Relaxed surfaces of Zr7Pt3 (P63mc)

Miller indices refer to the conventional cell with roughly a = 9.3 Å, c = 5.8 Å. A slab's termination, or an adsorbate's site, needn't be the most stable one. Unless it was free, the lattice is the bulk crystal's, which may come from another functional.

A (10-10) slab (12 Pt and 28 Zr atoms), relaxed in r2SCAN:
40
Lattice="5.831 0 0 0 9.2572 0 0 0 29.6923" pbc="T T F"
Zr 3.143 0 7.774
Zr 4.934 2.686 8.064
Zr 4.934 6.571 8.064
Pt 1.682 2.073 8.351
Pt 1.682 7.184 8.351
Zr 2.01 4.629 9.006
Zr 5.811 0 9.557
Pt 4.612 4.629 9.778
Zr 3.302 1.72 10.501
Zr 3.302 7.537 10.501
Zr 0.339 2.872 11.169
Zr 0.339 6.385 11.169
Pt 1.676 0 11.828
Zr 3.037 4.629 12.16
Zr 4.958 0 12.696
Pt 4.627 2.631 13.346
Pt 4.627 6.627 13.346
Zr 2.063 1.881 13.748
Zr 2.063 7.376 13.748
Zr 0.394 4.629 14.195
Zr 3.309 4.629 15.498
Zr 4.978 1.881 15.944
Zr 4.978 7.376 15.944
Pt 1.712 2.631 16.346
Pt 1.712 6.627 16.346
Zr 2.042 0 16.996
Zr 0.122 4.629 17.532
Pt 4.592 0 17.864
Zr 3.255 2.872 18.523
Zr 3.255 6.385 18.523
Zr 0.387 1.72 19.192
Zr 0.387 7.537 19.192
Pt 1.697 4.629 19.915
Zr 2.895 0 20.135
Zr 4.925 4.629 20.687
Pt 4.597 2.073 21.342
Pt 4.597 7.184 21.342
Zr 2.018 2.686 21.629
Zr 2.018 6.571 21.629
Zr 0.228 0 21.918

A (10-10) slab with F added as an adsorbate (1 F, 24 Pt and 56 Zr atoms), relaxed in r2SCAN with the first 40 atoms held:
81
Lattice="5.831 9.2572 0 -5.831 9.2572 0 0 0 29.6923" pbc="T T F"
Zr -2.688 9.257 6.524
Zr 3.143 9.257 6.524
Zr -0.897 2.686 6.814
Zr -0.897 6.571 6.814
Zr -0.897 11.943 6.814
Zr -0.897 15.828 6.814
Pt -4.149 7.184 7.101
Pt 1.682 7.184 7.101
Pt -4.149 11.331 7.101
Pt 1.682 11.331 7.101
Zr 2.01 4.629 7.756
Zr 2.01 13.886 7.756
Zr -0.02 9.257 8.307
Zr 5.811 9.257 8.307
Pt -1.219 4.629 8.528
Pt -1.219 13.886 8.528
Zr -2.529 7.537 9.251
Zr 3.302 7.537 9.251
Zr -2.529 10.978 9.251
Zr 3.302 10.978 9.251
Zr 0.339 2.872 9.919
Zr 0.339 6.385 9.919
Zr 0.339 12.129 9.919
Zr 0.339 15.642 9.919
Pt -4.155 9.257 10.578
Pt 1.676 9.257 10.578
Zr -2.794 4.629 10.91
Zr -2.794 13.886 10.91
Zr -0.873 9.257 11.446
Zr 4.958 9.257 11.446
Pt -1.204 2.631 12.096
Pt -1.204 6.627 12.096
Pt -1.204 11.888 12.096
Pt -1.204 15.884 12.096
Zr -3.768 7.376 12.498
Zr 2.063 7.376 12.498
Zr -3.768 11.138 12.498
Zr 2.063 11.138 12.498
Zr 0.394 4.629 12.945
Zr 0.394 13.886 12.945
Zr -2.519 13.879 14.248
Zr -2.524 4.632 14.25
Zr -0.859 1.897 14.692
Zr -0.84 7.373 14.697
Zr -0.849 11.127 14.692
Zr -0.862 16.625 14.7
Pt -4.124 6.63 15.089
Pt 1.727 6.625 15.105
Pt -4.127 11.893 15.091
Pt 1.708 11.881 15.099
Zr -3.776 9.265 15.731
Zr 2.025 9.248 15.773
Zr 0.116 4.642 16.285
Zr 0.117 13.88 16.283
Pt -1.219 9.251 16.616
Pt 4.59 9.276 16.596
Zr -2.577 6.394 17.262
Zr 3.275 6.363 17.294
Zr -2.577 12.148 17.26
Zr 3.251 12.146 17.281
Zr 0.383 1.741 17.931
Zr 0.394 16.819 17.902
Zr 0.434 7.526 17.989
Zr 0.378 10.955 17.981
Pt 1.701 4.641 18.685
Pt 1.685 13.883 18.653
Zr -2.933 9.291 18.868
Zr 2.957 9.259 18.855
Zr -0.893 4.674 19.438
Zr -0.904 13.815 19.45
Pt -1.323 7.281 19.983
Pt -1.231 2.085 20.072
Pt -1.214 11.256 20.135
Pt -1.164 16.417 20.053
Zr -3.874 6.584 20.35
Zr -3.828 11.947 20.372
Zr 2.025 11.933 20.364
Zr 2.138 6.571 20.494
Zr -5.594 9.276 20.681
Zr 0.331 9.155 20.847
F 1.43 7.847 22.081

A (10-10) slab with F added as an adsorbate (1 F, 24 Pt and 56 Zr atoms), relaxed in r2SCAN with the first 40 atoms held:
81
Lattice="5.831 9.2572 0 -5.831 9.2572 0 0 0 29.6923" pbc="T T F"
Zr -2.688 9.257 6.524
Zr 3.143 9.257 6.524
Zr -0.897 2.686 6.814
Zr -0.897 6.571 6.814
Zr -0.897 11.943 6.814
Zr -0.897 15.828 6.814
Pt -4.149 7.184 7.101
Pt 1.682 7.184 7.101
Pt -4.149 11.331 7.101
Pt 1.682 11.331 7.101
Zr 2.01 4.629 7.756
Zr 2.01 13.886 7.756
Zr -0.02 9.257 8.307
Zr 5.811 9.257 8.307
Pt -1.219 4.629 8.528
Pt -1.219 13.886 8.528
Zr -2.529 7.537 9.251
Zr 3.302 7.537 9.251
Zr -2.529 10.978 9.251
Zr 3.302 10.978 9.251
Zr 0.339 2.872 9.919
Zr 0.339 6.385 9.919
Zr 0.339 12.129 9.919
Zr 0.339 15.642 9.919
Pt -4.155 9.257 10.578
Pt 1.676 9.257 10.578
Zr -2.794 4.629 10.91
Zr -2.794 13.886 10.91
Zr -0.873 9.257 11.446
Zr 4.958 9.257 11.446
Pt -1.204 2.631 12.096
Pt -1.204 6.627 12.096
Pt -1.204 11.888 12.096
Pt -1.204 15.884 12.096
Zr -3.768 7.376 12.498
Zr 2.063 7.376 12.498
Zr -3.768 11.138 12.498
Zr 2.063 11.138 12.498
Zr 0.394 4.629 12.945
Zr 0.394 13.886 12.945
Zr -2.523 4.627 14.248
Zr -2.522 13.887 14.248
Zr -0.847 1.875 14.693
Zr -0.855 7.369 14.696
Zr -0.854 11.144 14.696
Zr -0.848 16.64 14.693
Pt -4.12 6.63 15.1
Pt 1.712 6.63 15.091
Pt -4.119 11.885 15.1
Pt 1.712 11.884 15.091
Zr 2.061 9.257 15.737
Zr -3.818 9.257 15.781
Zr 0.117 4.629 16.281
Zr 0.116 13.885 16.281
Pt -1.252 9.256 16.604
Pt 4.62 9.257 16.625
Zr -2.569 6.372 17.274
Zr 3.265 6.384 17.258
Zr -2.568 12.142 17.275
Zr 3.265 12.128 17.259
Zr 0.387 7.543 17.927
Zr 0.387 10.97 17.925
Zr 0.397 1.731 17.984
Zr 0.394 16.782 17.985
Pt 1.701 4.639 18.66
Pt 1.7 13.874 18.658
Zr -2.862 9.257 18.879
Zr 2.919 9.255 18.886
Zr -0.896 4.607 19.421
Zr -0.896 13.909 19.421
Pt -1.253 2.009 20.056
Pt -1.198 7.191 20.076
Pt -1.196 11.325 20.077
Pt -1.25 16.505 20.065
Zr -3.755 6.548 20.363
Zr 1.996 6.583 20.364
Zr 1.994 11.93 20.363
Zr -3.752 11.965 20.365
Zr 0.261 9.257 20.717
Zr -5.566 9.261 20.958
F -4.906 9.311 22.77

A (10-10) slab (6 Pt and 14 Zr atoms), relaxed in r2SCAN:
20
Lattice="5.831 0 0 0 9.2572 0 0 0 21.6753" pbc="T T F"
Zr 3.195 0 7.738
Zr 4.971 2.712 8.084
Zr 4.971 6.545 8.084
Pt 1.693 2.045 8.346
Pt 1.693 7.212 8.346
Zr 2.015 4.629 8.998
Zr 0.027 0 9.554
Pt 4.598 4.629 9.806
Zr 3.303 1.746 10.484
Zr 3.303 7.511 10.484
Zr 0.387 2.882 11.191
Zr 0.387 6.375 11.191
Pt 1.682 0 11.869
Zr 2.942 4.629 12.121
Zr 4.931 0 12.678
Pt 4.608 2.583 13.329
Pt 4.608 6.674 13.329
Zr 2.055 1.916 13.592
Zr 2.055 7.341 13.592
Zr 0.28 4.629 13.937

A (10-10) slab with H added as an adsorbate (1 H, 6 Pt and 14 Zr atoms), relaxed in r2SCAN with the first 10 atoms held:
21
Lattice="5.831 0 0 0 9.2572 0 0 0 21.6753" pbc="T T F"
Zr 3.195 0 6.488
Zr 4.971 2.712 6.834
Zr 4.971 6.545 6.834
Pt 1.693 2.045 7.096
Pt 1.693 7.212 7.096
Zr 2.015 4.629 7.748
Zr 0.027 0 8.304
Pt 4.598 4.629 8.556
Zr 3.303 1.746 9.234
Zr 3.303 7.511 9.234
Zr 0.399 2.877 9.923
Zr 0.377 6.367 9.953
Pt 1.68 0 10.623
Zr 2.975 4.645 10.86
Zr 4.945 9.244 11.421
Pt 4.586 2.615 11.986
Pt 4.641 6.638 12.1
Zr 2.057 7.329 12.316
Zr 2.057 1.964 12.404
Zr 0.393 4.532 12.798
H 1.346 3.155 13.923

A (10-10) slab with H added as an adsorbate (1 H, 6 Pt and 14 Zr atoms), relaxed in r2SCAN with the first 10 atoms held:
21
Lattice="5.831 0 0 0 9.2572 0 0 0 21.6753" pbc="T T F"
Zr 3.195 0 6.488
Zr 4.971 2.712 6.834
Zr 4.971 6.545 6.834
Pt 1.693 2.045 7.096
Pt 1.693 7.212 7.096
Zr 2.015 4.629 7.748
Zr 0.027 0 8.304
Pt 4.598 4.629 8.556
Zr 3.303 1.746 9.234
Zr 3.303 7.511 9.234
Zr 0.391 2.897 9.939
Zr 0.389 6.367 9.9
Pt 1.69 9.244 10.602
Zr 2.914 4.64 10.898
Zr 4.955 0.013 11.415
Pt 4.616 2.574 12.043
Pt 4.632 6.741 12.066
Zr 2.082 1.89 12.325
Zr 2.047 7.304 12.352
Zr 0.25 4.676 12.658
H 2.168 5.261 12.833

A (10-10) slab with H added as an adsorbate (1 H, 6 Pt and 14 Zr atoms), relaxed in r2SCAN with the first 10 atoms held:
21
Lattice="5.831 0 0 0 9.2572 0 0 0 21.6753" pbc="T T F"
Zr 3.195 0 6.488
Zr 4.971 2.712 6.834
Zr 4.971 6.545 6.834
Pt 1.693 2.045 7.096
Pt 1.693 7.212 7.096
Zr 2.015 4.629 7.748
Zr 0.027 0 8.304
Pt 4.598 4.629 8.556
Zr 3.303 1.746 9.234
Zr 3.303 7.511 9.234
Zr 0.392 2.887 9.941
Zr 0.378 6.357 9.912
Pt 1.669 9.249 10.605
Zr 2.952 4.648 10.872
Zr 4.927 0.027 11.411
Pt 4.634 2.618 12.068
Pt 4.604 6.697 12.137
Zr 2.086 1.908 12.322
Zr 1.999 7.315 12.34
Zr 0.378 4.644 12.725
H 0.164 6.661 13.432

A (10-10) slab with CO added as an adsorbate (1 C, 1 O, 6 Pt and 14 Zr atoms), relaxed in r2SCAN with the first 10 atoms held:
22
Lattice="5.831 0 0 0 9.2572 0 0 0 21.6753" pbc="T T F"
Zr 3.195 0 6.488
Zr 4.971 2.712 6.834
Zr 4.971 6.545 6.834
Pt 1.693 2.045 7.096
Pt 1.693 7.212 7.096
Zr 2.015 4.629 7.748
Zr 0.027 0 8.304
Pt 4.598 4.629 8.556
Zr 3.303 1.746 9.234
Zr 3.303 7.511 9.234
Zr 0.368 2.901 9.889
Zr 0.42 6.325 9.904
Pt 1.718 9.254 10.594
Zr 2.934 4.644 10.884
Zr 5 0.045 11.396
Pt 4.633 2.545 12.015
Pt 4.703 6.799 12.012
Zr 2.095 7.303 12.359
Zr 2.027 1.976 12.45
Zr 0.231 4.639 12.729
C 2.314 3.937 13.123
O 2.26 5.287 13.225

A (10-10) slab with CO added as an adsorbate (1 C, 1 O, 6 Pt and 14 Zr atoms), relaxed in r2SCAN with the first 10 atoms held:
22
Lattice="5.831 0 0 0 9.2572 0 0 0 21.6753" pbc="T T F"
Zr 3.195 0 6.488
Zr 4.971 2.712 6.834
Zr 4.971 6.545 6.834
Pt 1.693 2.045 7.096
Pt 1.693 7.212 7.096
Zr 2.015 4.629 7.748
Zr 0.027 0 8.304
Pt 4.598 4.629 8.556
Zr 3.303 1.746 9.234
Zr 3.303 7.511 9.234
Zr 0.386 2.882 9.899
Zr 0.371 6.361 9.917
Pt 1.728 9.254 10.65
Zr 2.928 4.644 10.928
Zr 5.006 9.223 11.403
Pt 4.653 2.502 11.974
Pt 4.663 6.726 12.097
Zr 2.071 7.291 12.348
Zr 2.12 1.98 12.462
Zr 0.197 4.585 12.784
C 2.435 4.269 12.956
O 1.777 3.658 13.958

A (10-10) slab with O added as an adsorbate (1 O, 6 Pt and 14 Zr atoms), relaxed in r2SCAN with the first 10 atoms held:
21
Lattice="5.831 0 0 0 9.2572 0 0 0 21.6753" pbc="T T F"
Zr 3.195 0 6.488
Zr 4.971 2.712 6.834
Zr 4.971 6.545 6.834
Pt 1.693 2.045 7.096
Pt 1.693 7.212 7.096
Zr 2.015 4.629 7.748
Zr 0.027 0 8.304
Pt 4.598 4.629 8.556
Zr 3.303 1.746 9.234
Zr 3.303 7.511 9.234
Zr 0.408 2.879 9.902
Zr 0.409 6.378 9.901
Pt 1.55 0 10.47
Zr 2.935 4.628 10.863
Zr 4.755 0 11.649
Pt 4.635 2.669 11.969
Pt 4.634 6.587 11.968
Zr 2.081 1.683 12.423
Zr 2.082 7.575 12.422
Zr 0.413 4.629 12.722
O 3.033 0.001 13.127

A (10-10) slab with O added as an adsorbate (1 O, 6 Pt and 14 Zr atoms), relaxed in r2SCAN with the first 10 atoms held:
21
Lattice="5.831 0 0 0 9.2572 0 0 0 21.6753" pbc="T T F"
Zr 3.195 0 6.488
Zr 4.971 2.712 6.834
Zr 4.971 6.545 6.834
Pt 1.693 2.045 7.096
Pt 1.693 7.212 7.096
Zr 2.015 4.629 7.748
Zr 0.027 0 8.304
Pt 4.598 4.629 8.556
Zr 3.303 1.746 9.234
Zr 3.303 7.511 9.234
Zr 0.407 2.871 9.866
Zr 0.407 6.386 9.866
Pt 1.755 0 10.714
Zr 2.849 4.629 10.825
Zr 5.012 0 11.419
Pt 4.639 2.478 12.041
Pt 4.639 6.78 12.041
Zr 2.066 2.045 12.382
Zr 2.066 7.212 12.382
Zr 0.149 4.629 12.538
O 2.066 4.629 12.91

A (10-10) slab with O added as an adsorbate (1 O, 6 Pt and 14 Zr atoms), relaxed in r2SCAN with the first 10 atoms held:
21
Lattice="5.831 0 0 0 9.2572 0 0 0 21.6753" pbc="T T F"
Zr 3.195 0 6.488
Zr 4.971 2.712 6.834
Zr 4.971 6.545 6.834
Pt 1.693 2.045 7.096
Pt 1.693 7.212 7.096
Zr 2.015 4.629 7.748
Zr 0.027 0 8.304
Pt 4.598 4.629 8.556
Zr 3.303 1.746 9.234
Zr 3.303 7.511 9.234
Zr 0.374 2.857 9.929
Zr 0.373 6.401 9.928
Pt 1.646 -0.001 10.525
Zr 2.965 4.628 10.887
Zr 4.884 0 11.404
Pt 4.534 2.611 12.013
Pt 4.535 6.646 12.014
Zr 2.036 1.633 12.571
Zr 2.036 7.623 12.572
Zr 0.306 4.628 12.69
O 2.043 9.256 13.679

A (10-10) slab with OH added as an adsorbate (1 H, 1 O, 6 Pt and 14 Zr atoms), relaxed in r2SCAN with the first 10 atoms held:
22
Lattice="5.831 0 0 0 9.2572 0 0 0 21.6753" pbc="T T F"
Zr 3.195 0 6.488
Zr 4.971 2.712 6.834
Zr 4.971 6.545 6.834
Pt 1.693 2.045 7.096
Pt 1.693 7.212 7.096
Zr 2.015 4.629 7.748
Zr 0.027 0 8.304
Pt 4.598 4.629 8.556
Zr 3.303 1.746 9.234
Zr 3.303 7.511 9.234
Zr 0.387 2.869 9.938
Zr 0.387 6.389 9.938
Pt 1.667 0 10.58
Zr 2.948 4.629 10.879
Zr 4.911 0 11.392
Pt 4.569 2.585 12.049
Pt 4.569 6.672 12.05
Zr 2.055 1.748 12.487
Zr 2.055 7.509 12.487
Zr 0.329 4.628 12.672
O 2.1 0 13.824
H 2.686 9.256 14.59

A (10-10) slab (12 Pt and 28 Zr atoms), relaxed in RPBE:
40
Lattice="5.89 0 0 0 9.3199 0 0 0 29.7874" pbc="T T F"
Zr 3.235 0 7.77
Zr 4.984 2.708 8.073
Zr 4.984 6.612 8.073
Pt 1.707 2.081 8.333
Pt 1.707 7.239 8.333
Zr 2.016 4.66 9.035
Zr 5.875 0 9.559
Pt 4.646 4.66 9.807
Zr 3.341 1.73 10.512
Zr 3.341 7.59 10.512
Zr 0.357 2.896 11.203
Zr 0.357 6.423 11.203
Pt 1.677 0 11.845
Zr 3.016 4.66 12.189
Zr 4.998 0 12.746
Pt 4.661 2.656 13.379
Pt 4.661 6.664 13.379
Zr 2.081 1.883 13.792
Zr 2.081 7.437 13.792
Zr 0.414 4.66 14.233
Zr 3.359 4.66 15.555
Zr 5.026 1.883 15.996
Zr 5.026 7.437 15.996
Pt 1.716 2.656 16.409
Pt 1.716 6.664 16.409
Zr 2.053 0 17.042
Zr 0.071 4.66 17.598
Pt 4.622 0 17.943
Zr 3.302 2.896 18.585
Zr 3.302 6.423 18.585
Zr 0.396 1.73 19.276
Zr 0.396 7.59 19.276
Pt 1.701 4.66 19.981
Zr 2.93 0 20.229
Zr 4.961 4.66 20.752
Pt 4.652 2.081 21.455
Pt 4.652 7.239 21.455
Zr 2.039 2.708 21.714
Zr 2.039 6.612 21.714
Zr 0.29 0 22.017

A (10-10) slab with H added as an adsorbate (1 H, 24 Pt and 56 Zr atoms), relaxed in RPBE with the first 40 atoms held:
81
Lattice="5.89 9.3199 0 -5.89 9.3199 0 0 0 29.7874" pbc="T T F"
Zr -2.655 9.32 6.52
Zr 3.235 9.32 6.52
Zr -0.906 2.708 6.823
Zr -0.906 6.612 6.823
Zr -0.906 12.028 6.823
Zr -0.906 15.932 6.823
Pt -4.183 7.239 7.083
Pt 1.707 7.239 7.083
Pt -4.183 11.401 7.083
Pt 1.707 11.401 7.083
Zr 2.016 4.66 7.785
Zr 2.016 13.98 7.785
Zr -0.015 9.32 8.309
Zr 5.875 9.32 8.309
Pt -1.244 4.66 8.557
Pt -1.244 13.98 8.557
Zr -2.549 7.59 9.262
Zr 3.341 7.59 9.262
Zr -2.549 11.05 9.262
Zr 3.341 11.05 9.262
Zr 0.357 2.896 9.953
Zr 0.357 6.423 9.953
Zr 0.357 12.216 9.953
Zr 0.357 15.743 9.953
Pt -4.213 9.32 10.595
Pt 1.677 9.32 10.595
Zr -2.874 4.66 10.939
Zr -2.874 13.98 10.939
Zr -0.892 9.32 11.496
Zr 4.998 9.32 11.496
Pt -1.229 2.656 12.129
Pt -1.229 6.664 12.129
Pt -1.229 11.975 12.129
Pt -1.229 15.984 12.129
Zr -3.809 7.437 12.542
Zr 2.081 7.437 12.542
Zr -3.809 11.203 12.542
Zr 2.081 11.203 12.542
Zr 0.414 4.66 12.983
Zr 0.414 13.98 12.983
Zr -2.53 4.664 14.306
Zr -2.536 13.979 14.305
Zr -0.871 1.889 14.75
Zr -0.861 7.442 14.743
Zr -0.855 11.206 14.747
Zr -0.868 16.749 14.745
Pt -4.178 6.664 15.156
Pt 1.714 6.668 15.163
Pt -4.176 11.973 15.156
Pt 1.726 11.977 15.164
Zr -3.824 9.317 15.784
Zr 2.05 9.324 15.805
Zr 0.075 4.665 16.352
Zr 0.076 13.975 16.351
Pt -1.252 9.319 16.692
Pt 4.622 9.313 16.684
Zr -2.59 6.415 17.329
Zr 3.299 6.413 17.343
Zr -2.588 12.203 17.332
Zr 3.311 12.23 17.356
Zr 0.401 1.723 17.999
Zr 0.422 11.063 18.035
Zr 0.396 16.899 18.016
Zr 0.391 7.603 18.056
Pt 1.703 4.659 18.732
Pt 1.707 13.972 18.747
Zr -2.964 9.303 18.972
Zr 2.963 9.317 18.967
Zr -0.918 4.712 19.507
Zr -0.906 13.952 19.502
Pt -1.3 11.344 20.121
Pt -1.188 2.109 20.184
Pt -1.209 7.292 20.246
Pt -1.224 16.547 20.191
Zr -3.847 6.611 20.452
Zr 2.056 6.623 20.452
Zr -3.886 12.018 20.457
Zr 2.1 11.985 20.553
Zr -5.595 9.317 20.765
Zr 0.391 9.424 20.88
H 1.343 10.787 22.052

A (10-10) slab with H added as an adsorbate (1 H, 24 Pt and 56 Zr atoms), relaxed in RPBE with the first 40 atoms held:
81
Lattice="5.89 9.3199 0 -5.89 9.3199 0 0 0 29.7874" pbc="T T F"
Zr -2.655 9.32 6.52
Zr 3.235 9.32 6.52
Zr -0.906 2.708 6.823
Zr -0.906 6.612 6.823
Zr -0.906 12.028 6.823
Zr -0.906 15.932 6.823
Pt -4.183 7.239 7.083
Pt 1.707 7.239 7.083
Pt -4.183 11.401 7.083
Pt 1.707 11.401 7.083
Zr 2.016 4.66 7.785
Zr 2.016 13.98 7.785
Zr -0.015 9.32 8.309
Zr 5.875 9.32 8.309
Pt -1.244 4.66 8.557
Pt -1.244 13.98 8.557
Zr -2.549 7.59 9.262
Zr 3.341 7.59 9.262
Zr -2.549 11.05 9.262
Zr 3.341 11.05 9.262
Zr 0.357 2.896 9.953
Zr 0.357 6.423 9.953
Zr 0.357 12.216 9.953
Zr 0.357 15.743 9.953
Pt -4.213 9.32 10.595
Pt 1.677 9.32 10.595
Zr -2.874 4.66 10.939
Zr -2.874 13.98 10.939
Zr -0.892 9.32 11.496
Zr 4.998 9.32 11.496
Pt -1.229 2.656 12.129
Pt -1.229 6.664 12.129
Pt -1.229 11.975 12.129
Pt -1.229 15.984 12.129
Zr -3.809 7.437 12.542
Zr 2.081 7.437 12.542
Zr -3.809 11.203 12.542
Zr 2.081 11.203 12.542
Zr 0.414 4.66 12.983
Zr 0.414 13.98 12.983
Zr -2.53 4.662 14.311
Zr -2.531 13.976 14.309
Zr -0.856 1.885 14.744
Zr -0.864 7.442 14.746
Zr -0.864 11.198 14.743
Zr -0.856 16.751 14.742
Pt -4.163 6.668 15.167
Pt 1.717 6.665 15.153
Pt -4.169 11.968 15.168
Pt 1.717 11.976 15.159
Zr -3.827 9.316 15.825
Zr 2.071 9.321 15.785
Zr 0.077 4.657 16.341
Zr 0.068 13.983 16.338
Pt -1.262 9.326 16.698
Pt 4.642 9.321 16.689
Zr 3.311 6.42 17.33
Zr -2.575 12.198 17.35
Zr 3.31 12.232 17.332
Zr -2.569 6.44 17.354
Zr 0.402 1.724 18.044
Zr 0.416 7.604 18.005
Zr 0.411 11.052 18.019
Zr 0.401 16.898 18.024
Pt 1.713 4.657 18.713
Pt 1.714 14.002 18.718
Zr -2.969 9.311 19.03
Zr 2.944 9.33 18.952
Zr -0.905 4.637 19.497
Zr -0.902 13.982 19.496
Pt -1.232 2.089 20.216
Pt -1.158 7.202 20.208
Pt -1.212 11.395 20.191
Pt -1.267 16.551 20.185
Zr 2.026 6.613 20.448
Zr -3.799 6.631 20.493
Zr -3.813 12.046 20.458
Zr 2.045 12.051 20.451
Zr -5.627 9.288 20.796
Zr 0.324 9.313 20.766
H -3.698 8.684 20.993

A (10-10) slab with CO added as an adsorbate (1 C, 1 O, 24 Pt and 56 Zr atoms), relaxed in RPBE with the first 40 atoms held:
82
Lattice="5.89 9.3199 0 -5.89 9.3199 0 0 0 29.7874" pbc="T T F"
Zr -2.655 9.32 6.52
Zr 3.235 9.32 6.52
Zr -0.906 2.708 6.823
Zr -0.906 6.612 6.823
Zr -0.906 12.028 6.823
Zr -0.906 15.932 6.823
Pt -4.183 7.239 7.083
Pt 1.707 7.239 7.083
Pt -4.183 11.401 7.083
Pt 1.707 11.401 7.083
Zr 2.016 4.66 7.785
Zr 2.016 13.98 7.785
Zr -0.015 9.32 8.309
Zr 5.875 9.32 8.309
Pt -1.244 4.66 8.557
Pt -1.244 13.98 8.557
Zr -2.549 7.59 9.262
Zr 3.341 7.59 9.262
Zr -2.549 11.05 9.262
Zr 3.341 11.05 9.262
Zr 0.357 2.896 9.953
Zr 0.357 6.423 9.953
Zr 0.357 12.216 9.953
Zr 0.357 15.743 9.953
Pt -4.213 9.32 10.595
Pt 1.677 9.32 10.595
Zr -2.874 4.66 10.939
Zr -2.874 13.98 10.939
Zr -0.892 9.32 11.496
Zr 4.998 9.32 11.496
Pt -1.229 2.656 12.129
Pt -1.229 6.664 12.129
Pt -1.229 11.975 12.129
Pt -1.229 15.984 12.129
Zr -3.809 7.437 12.542
Zr 2.081 7.437 12.542
Zr -3.809 11.203 12.542
Zr 2.081 11.203 12.542
Zr 0.414 4.66 12.983
Zr 0.414 13.98 12.983
Zr -2.527 4.639 14.316
Zr -2.529 13.993 14.321
Zr -0.87 7.379 14.723
Zr -0.864 11.259 14.726
Zr -0.854 1.881 14.765
Zr -0.854 16.755 14.763
Pt -4.152 6.657 15.162
Pt 1.732 6.66 15.164
Pt -4.149 11.973 15.165
Pt 1.73 11.982 15.17
Zr -3.854 9.312 15.771
Zr 2.107 9.328 15.76
Zr 0.076 4.638 16.373
Zr 0.079 13.988 16.383
Pt -1.252 9.322 16.597
Pt 4.662 9.321 16.735
Zr -2.543 6.401 17.374
Zr 3.288 6.384 17.394
Zr -2.533 12.24 17.367
Zr 3.289 12.25 17.398
Zr 0.404 7.575 17.856
Zr 0.383 11.044 17.907
Zr 0.439 1.781 18.024
Zr 0.412 16.857 18.01
Pt 1.758 14.099 18.848
Pt 1.765 4.538 18.859
Zr -2.935 9.315 18.867
Zr 2.96 9.33 18.865
Zr -0.875 4.7 19.535
Zr -0.873 13.978 19.547
Pt 4.489 7.209 20.164
Pt -0.885 7.32 20.167
Pt 4.492 11.476 20.159
Pt -0.896 11.418 20.257
Zr 1.876 6.631 20.437
Zr 1.88 12.042 20.459
Zr -3.64 6.983 20.645
Zr -5.829 9.349 20.619
Zr -3.632 11.709 20.597
C -3.711 9.355 21.239
Zr -1.588 9.314 21.758
O -3.335 8.334 22.345

A (10-10) slab with CO added as an adsorbate (1 C, 1 O, 24 Pt and 56 Zr atoms), relaxed in RPBE with the first 40 atoms held:
82
Lattice="5.89 9.3199 0 -5.89 9.3199 0 0 0 29.7874" pbc="T T F"
Zr -2.655 9.32 6.52
Zr 3.235 9.32 6.52
Zr -0.906 2.708 6.823
Zr -0.906 6.612 6.823
Zr -0.906 12.028 6.823
Zr -0.906 15.932 6.823
Pt -4.183 7.239 7.083
Pt 1.707 7.239 7.083
Pt -4.183 11.401 7.083
Pt 1.707 11.401 7.083
Zr 2.016 4.66 7.785
Zr 2.016 13.98 7.785
Zr -0.015 9.32 8.309
Zr 5.875 9.32 8.309
Pt -1.244 4.66 8.557
Pt -1.244 13.98 8.557
Zr -2.549 7.59 9.262
Zr 3.341 7.59 9.262
Zr -2.549 11.05 9.262
Zr 3.341 11.05 9.262
Zr 0.357 2.896 9.953
Zr 0.357 6.423 9.953
Zr 0.357 12.216 9.953
Zr 0.357 15.743 9.953
Pt -4.213 9.32 10.595
Pt 1.677 9.32 10.595
Zr -2.874 4.66 10.939
Zr -2.874 13.98 10.939
Zr -0.892 9.32 11.496
Zr 4.998 9.32 11.496
Pt -1.229 2.656 12.129
Pt -1.229 6.664 12.129
Pt -1.229 11.975 12.129
Pt -1.229 15.984 12.129
Zr -3.809 7.437 12.542
Zr 2.081 7.437 12.542
Zr -3.809 11.203 12.542
Zr 2.081 11.203 12.542
Zr 0.414 4.66 12.983
Zr 0.414 13.98 12.983
Zr -2.533 4.655 14.307
Zr -2.531 13.988 14.322
Zr -0.871 1.876 14.746
Zr -0.852 7.425 14.74
Zr -0.846 11.223 14.744
Zr -0.871 16.758 14.743
Pt -4.18 6.662 15.153
Pt 1.735 6.679 15.175
Pt -4.172 11.973 15.151
Pt 1.737 11.971 15.177
Zr -3.795 9.314 15.749
Zr 2.044 9.33 15.863
Zr 0.068 4.672 16.33
Zr 0.094 13.969 16.35
Pt -1.23 9.337 16.673
Pt 4.61 9.302 16.705
Zr -2.578 6.399 17.313
Zr -2.566 12.245 17.322
Zr 3.317 6.476 17.403
Zr 3.329 12.177 17.386
Zr 0.447 1.69 17.943
Zr 0.38 7.6 18.018
Zr 0.429 16.933 17.994
Zr 0.412 11.041 18.09
Pt 1.714 4.687 18.672
Pt 1.743 13.949 18.743
Zr -2.926 9.337 18.947
Zr 2.956 9.318 19.061
Zr -0.885 4.729 19.484
Zr -0.868 13.948 19.498
Pt -1.089 2.149 20.118
Pt -1.294 7.257 20.166
Pt -1.311 11.423 20.227
Pt -1.096 16.514 20.208
Zr -3.898 12.08 20.426
Zr -3.888 6.596 20.46
Zr 2.141 11.983 20.533
Zr 2.083 6.672 20.573
Zr -5.481 9.349 20.715
Zr 0.185 9.325 20.914
C 2.278 8.617 21.319
O 2.247 9.966 21.48
